Relaxed structures from a DFT study of Nb on Rh's site at the 1/2⟨110⟩ edge dislocation in Rh (Fm-3m)

They can include metastable forms and reference structures, such as a clean host or a free molecule. Learned potentials proposed many of the starting structures, and made any amorphous part.

The defect in the perfect supercell (NbRh287), relaxed in PBEsol with the first 48 atoms held:
288
Lattice="21.3903 0 0 10.6951 19.6482 0 0 0 9.2623" pbc="T T T"
Rh 5.348 6.549 0
Rh 8.021 6.549 0
Rh 10.695 6.549 0
Rh 13.369 6.549 0
Rh 9.358 2.183 0.772
Rh 17.38 8.733 0.772
Rh 20.053 8.733 0.772
Rh 22.727 8.733 0.772
Rh 20.053 15.282 0.772
Rh 8.021 4.366 1.544
Rh 10.695 4.366 1.544
Rh 18.717 10.916 1.544
Rh 21.39 10.916 1.544
Rh 9.358 0 2.316
Rh 6.685 6.549 2.316
Rh 9.358 6.549 2.316
Rh 12.032 6.549 2.316
Rh 20.053 13.099 2.316
Rh 16.043 8.733 3.087
Rh 18.717 8.733 3.087
Rh 21.39 8.733 3.087
Rh 24.064 8.733 3.087
Rh 9.358 4.366 3.859
Rh 20.053 10.916 3.859
Rh 5.348 6.549 4.631
Rh 8.021 6.549 4.631
Rh 10.695 6.549 4.631
Rh 13.369 6.549 4.631
Rh 9.358 2.183 5.403
Rh 17.38 8.733 5.403
Rh 20.053 8.733 5.403
Rh 22.727 8.733 5.403
Rh 20.053 15.282 5.403
Rh 8.021 4.366 6.175
Rh 10.695 4.366 6.175
Rh 18.717 10.916 6.175
Rh 21.39 10.916 6.175
Rh 9.358 0 6.947
Rh 6.685 6.549 6.947
Rh 9.358 6.549 6.947
Rh 12.032 6.549 6.947
Rh 20.053 13.099 6.947
Rh 16.043 8.733 7.719
Rh 18.717 8.733 7.719
Rh 21.39 8.733 7.719
Rh 24.064 8.733 7.719
Rh 9.358 4.366 8.49
Rh 20.053 10.916 8.49
Rh 0.002 0.005 0.001
Rh 2.676 0.002 0
Rh 5.35 0.002 0.002
Rh 8.023 0 0
Rh 10.693 0 0
Rh 13.365 0.003 0.002
Rh 16.04 0.002 0
Rh 18.713 0.005 0.001
Rh 16.043 6.552 0
Rh 18.717 6.551 0
Rh 21.39 6.551 0
Rh 24.065 6.552 0
Rh 8.021 13.096 0.001
Rh 10.694 13.096 0.002
Rh 13.368 13.099 -0.001
Rh 16.044 13.098 -0.001
Rh 18.717 13.099 0
Rh 21.389 13.098 0
Rh 24.063 13.098 -0.001
Rh 26.738 13.099 -0.001
Rh 1.351 2.208 0.778
Rh 4.015 2.185 0.773
Rh 6.686 2.184 0.773
Rh 12.03 2.184 0.773
Rh 14.701 2.185 0.773
Rh 17.364 2.208 0.778
Rh 20.053 2.187 0.77
Rh 6.684 8.73 0.772
Rh 9.358 8.731 0.772
Rh 12.033 8.73 0.773
Rh 14.706 8.732 0.773
Rh 25.401 8.732 0.772
Rh 9.357 15.278 0.776
Rh 12.03 15.283 0.771
Rh 14.706 15.283 0.769
Rh 17.381 15.281 0.771
Rh 22.725 15.281 0.771
Rh 25.4 15.283 0.769
Rh 28.076 15.282 0.771
Rh 2.676 4.369 1.544
Rh 5.349 4.367 1.544
Rh 13.367 4.367 1.544
Rh 16.04 4.369 1.544
Rh 18.717 4.371 1.542
Rh 21.39 4.372 1.542
Rh 8.02 10.911 1.545
Rh 10.696 10.911 1.545
Rh 13.369 10.915 1.544
Rh 16.044 10.915 1.543
Rh 24.063 10.915 1.543
Rh 26.737 10.915 1.544
Rh 10.696 17.466 1.545
Rh 13.372 17.466 1.543
Rh 16.048 17.465 1.547
Rh 18.718 17.465 1.544
Rh 21.388 17.465 1.544
Rh 24.058 17.465 1.546
Rh 26.734 17.467 1.542
Rh 29.409 17.465 1.545
Rh 1.339 0.003 2.313
Rh 4.011 0 2.315
Rh 6.686 0.001 2.316
Rh 12.03 0.001 2.316
Rh 14.705 0 2.314
Rh 17.376 0.004 2.313
Rh 20.053 -0.002 2.314
Rh 4.01 6.548 2.316
Rh 14.707 6.548 2.316
Rh 20.054 6.549 2.317
Rh 17.38 6.552 2.316
Rh 22.728 6.552 2.316
Rh 9.358 13.076 2.333
Rh 12.03 13.1 2.316
Rh 14.707 13.098 2.314
Rh 17.38 13.099 2.315
Rh 22.727 13.098 2.315
Rh 25.4 13.098 2.314
Rh 28.076 13.099 2.316
Rh 2.677 2.184 3.09
Rh 5.349 2.183 3.088
Rh 8.021 2.183 3.088
Rh 10.694 2.183 3.088
Rh 13.367 2.183 3.088
Rh 16.039 2.184 3.09
Rh 18.715 2.184 3.081
Rh 21.392 2.184 3.081
Rh 5.348 8.733 3.088
Rh 8.021 8.73 3.088
Rh 10.695 8.73 3.088
Rh 13.369 8.733 3.088
Rh 10.695 15.283 3.092
Rh 13.37 15.281 3.085
Rh 16.044 15.281 3.087
Rh 18.716 15.281 3.087
Rh 21.39 15.281 3.087
Rh 24.062 15.281 3.087
Rh 26.736 15.282 3.085
Rh 29.411 15.283 3.092
Rh 4.012 4.367 3.86
Rh 6.685 4.366 3.86
Rh 12.031 4.366 3.86
Rh 14.704 4.367 3.861
Rh 17.379 4.367 3.859
Rh 20.053 4.369 3.857
Rh 22.728 4.367 3.859
Rh 6.684 10.915 3.86
Rh 9.358 10.913 3.862
Rh 12.033 10.914 3.86
Rh 14.708 10.915 3.858
Rh 17.38 10.916 3.859
Rh 22.726 10.916 3.859
Rh 25.399 10.915 3.858
Rh 12.061 17.465 3.86
Rh 14.714 17.465 3.86
Rh 17.383 17.465 3.859
Rh 20.053 17.465 3.859
Rh 22.723 17.465 3.86
Rh 25.392 17.465 3.859
Rh 28.046 17.466 3.859
Rh 30.748 17.465 3.859
Rh 0 -0.001 4.626
Rh 2.675 0 4.634
Rh 5.349 0.001 4.632
Rh 8.022 0.001 4.632
Rh 10.695 0.001 4.632
Rh 13.367 0.001 4.632
Rh 16.041 0.001 4.633
Rh 18.716 -0.001 4.626
Rh 16.043 6.549 4.631
Rh 24.064 6.549 4.631
Rh 18.716 6.552 4.631
Rh 21.391 6.552 4.631
Rh 8.019 13.098 4.637
Rh 10.697 13.098 4.638
Rh 13.372 13.098 4.629
Rh 16.044 13.099 4.63
Rh 18.717 13.099 4.631
Rh 21.39 13.099 4.631
Rh 24.062 13.098 4.63
Rh 26.734 13.098 4.629
Rh 1.335 2.183 5.403
Rh 4.011 2.184 5.404
Rh 6.685 2.183 5.404
Rh 12.031 2.183 5.404
Rh 14.704 2.184 5.405
Rh 17.381 2.182 5.403
Rh 20.053 2.206 5.386
Rh 6.684 8.73 5.403
Rh 9.358 8.732 5.401
Rh 12.032 8.73 5.403
Rh 14.705 8.735 5.403
Rh 25.402 8.734 5.403
Rh 9.358 15.284 5.404
Rh 12.035 15.278 5.406
Rh 14.706 15.282 5.404
Rh 17.382 15.281 5.403
Rh 22.725 15.281 5.403
Rh 25.401 15.282 5.404
Rh 28.072 15.279 5.405
Rh 2.674 4.367 6.175
Rh 5.348 4.367 6.175
Rh 13.368 4.367 6.176
Rh 16.042 4.367 6.175
Rh 18.715 4.371 6.173
Rh 21.391 4.371 6.174
Rh 8.021 10.911 6.177
Rh 10.695 10.911 6.177
Rh 13.371 10.912 6.174
Rh 16.045 10.915 6.174
Rh 24.062 10.914 6.174
Rh 26.736 10.913 6.175
Rh 10.698 17.465 6.174
Rh 13.373 17.463 6.176
Rh 16.048 17.465 6.172
Rh 18.719 17.465 6.175
Rh 21.388 17.465 6.175
Rh 24.059 17.465 6.172
Rh 26.734 17.464 6.176
Rh 29.41 17.465 6.173
Rh 1.335 0 6.948
Rh 4.011 -0.001 6.95
Rh 6.686 0.001 6.948
Rh 12.03 0.001 6.947
Rh 14.705 -0.001 6.949
Rh 17.381 -0.001 6.948
Rh 20.054 0.004 6.943
Rh 4.011 6.55 6.946
Rh 14.706 6.551 6.946
Rh 17.379 6.551 6.946
Rh 20.053 6.551 6.947
Rh 22.728 6.552 6.946
Rh 9.358 13.095 6.949
Rh 12.047 13.074 6.941
Rh 14.71 13.097 6.946
Rh 17.381 13.098 6.946
Rh 22.725 13.098 6.946
Rh 25.397 13.097 6.946
Rh 28.06 13.074 6.941
Rh 2.673 2.183 7.72
Rh 5.349 2.184 7.719
Rh 8.022 2.183 7.719
Rh 10.694 2.183 7.719
Rh 13.368 2.183 7.719
Rh 16.044 2.183 7.72
Rh 18.717 2.186 7.717
Rh 21.39 2.186 7.718
Rh 5.347 8.73 7.719
Rh 8.022 8.731 7.718
Rh 10.695 8.731 7.719
Rh 13.369 8.73 7.719
Rh 10.698 15.277 7.718
Rh 13.371 15.28 7.719
Rh 16.046 15.279 7.717
Rh 18.718 15.282 7.719
Rh 21.388 15.282 7.719
Rh 24.061 15.28 7.717
Rh 26.735 15.28 7.718
Rh 29.409 15.277 7.718
Rh 4.012 4.367 8.49
Rh 6.685 4.366 8.491
Rh 12.031 4.366 8.491
Rh 14.705 4.367 8.49
Rh 17.379 4.371 8.488
Rh 20.054 4.365 8.488
Rh 22.728 4.371 8.488
Rh 6.684 10.911 8.493
Rh 9.358 10.917 8.493
Rh 12.032 10.911 8.493
Rh 14.706 10.915 8.491
Rh 17.38 10.916 8.49
Rh 22.726 10.916 8.491
Rh 25.4 10.915 8.491
Rh 12.037 17.465 8.49
Rh 14.732 17.465 8.49
Rh 17.38 17.465 8.491
Rh 20.053 17.465 8.491
Rh 22.726 17.465 8.49
Rh 25.375 17.465 8.491
Rh 28.069 17.466 8.491
Nb 30.748 17.465 8.49
